Relaxed structures: Fm-3m GeTe(100) on I-42d SiO2(001)

5 cells of GeTe(100) on 4 of SiO2(001), with [031] along [100]; the film is strained by +4.0% and +4.0% in the plane and −0.3% along its normal. The learned potential PET-MAD placed the film on the substrate, for up to three pairs of terminations. DFT then relaxed up to 6 Å on each side of the interface, with the rest of the substrate held and the rest of the film rigid, and the same atoms of each slab alone.

The strained slab of Fm-3m GeTe(100) alone (40 Ge and 40 Te atoms), relaxed in r2SCAN+rVV10:
80
Lattice="9.7713 0 0 0 9.7713 0 0 0 34.56" pbc="T T F"
Te 0.901 0.232 6.804
Te 4.81 2.187 6.804
Te 8.718 4.141 6.804
Te 2.856 6.095 6.804
Te 6.764 8.049 6.804
Ge 7.568 1.543 6.97
Ge 1.705 3.498 6.97
Ge 5.614 5.452 6.97
Ge 9.522 7.406 6.97
Ge 3.659 9.36 6.97
Ge 0.75 0.517 9.612
Ge 4.658 2.471 9.612
Ge 8.567 4.425 9.612
Ge 2.704 6.38 9.612
Ge 6.613 8.334 9.612
Te 7.741 1.222 9.718
Te 1.878 3.176 9.718
Te 5.787 5.13 9.718
Te 9.695 7.085 9.718
Te 3.833 9.039 9.718
Te 0.818 0.39 12.836
Ge 7.658 1.367 12.836
Te 4.726 2.344 12.836
Ge 1.795 3.321 12.836
Te 8.635 4.298 12.836
Ge 5.704 5.275 12.836
Te 2.772 6.253 12.836
Ge 9.612 7.23 12.836
Te 6.681 8.207 12.836
Ge 3.749 9.184 12.836
Ge 0.818 0.39 15.8
Te 7.658 1.367 15.8
Ge 4.726 2.344 15.8
Te 1.795 3.321 15.8
Ge 8.635 4.298 15.8
Te 5.704 5.275 15.8
Ge 2.772 6.253 15.8
Te 9.612 7.23 15.8
Ge 6.681 8.207 15.8
Te 3.749 9.184 15.8
Te 0.818 0.39 18.765
Ge 7.658 1.367 18.765
Te 4.726 2.344 18.765
Ge 1.795 3.321 18.765
Te 8.635 4.298 18.765
Ge 5.704 5.275 18.765
Te 2.772 6.253 18.765
Ge 9.612 7.23 18.765
Te 6.681 8.207 18.765
Ge 3.749 9.184 18.765
Ge 0.818 0.39 21.729
Te 7.658 1.367 21.729
Ge 4.726 2.344 21.729
Te 1.795 3.321 21.729
Ge 8.635 4.298 21.729
Te 5.704 5.275 21.729
Ge 2.772 6.253 21.729
Te 9.612 7.23 21.729
Ge 6.681 8.207 21.729
Te 3.749 9.184 21.729
Te 0.894 0.228 24.876
Te 4.803 2.182 24.876
Te 8.711 4.136 24.876
Te 2.848 6.091 24.876
Te 6.757 8.045 24.876
Ge 7.603 1.478 24.967
Ge 1.74 3.433 24.967
Ge 5.648 5.387 24.967
Ge 9.557 7.341 24.967
Ge 3.694 9.296 24.967
Ge 0.741 0.557 27.622
Ge 4.65 2.511 27.622
Ge 8.559 4.465 27.622
Ge 2.696 6.419 27.622
Ge 6.604 8.374 27.622
Te 7.736 1.19 27.756
Te 1.873 3.144 27.756
Te 5.781 5.098 27.756
Te 9.69 7.053 27.756
Te 3.827 9.007 27.756
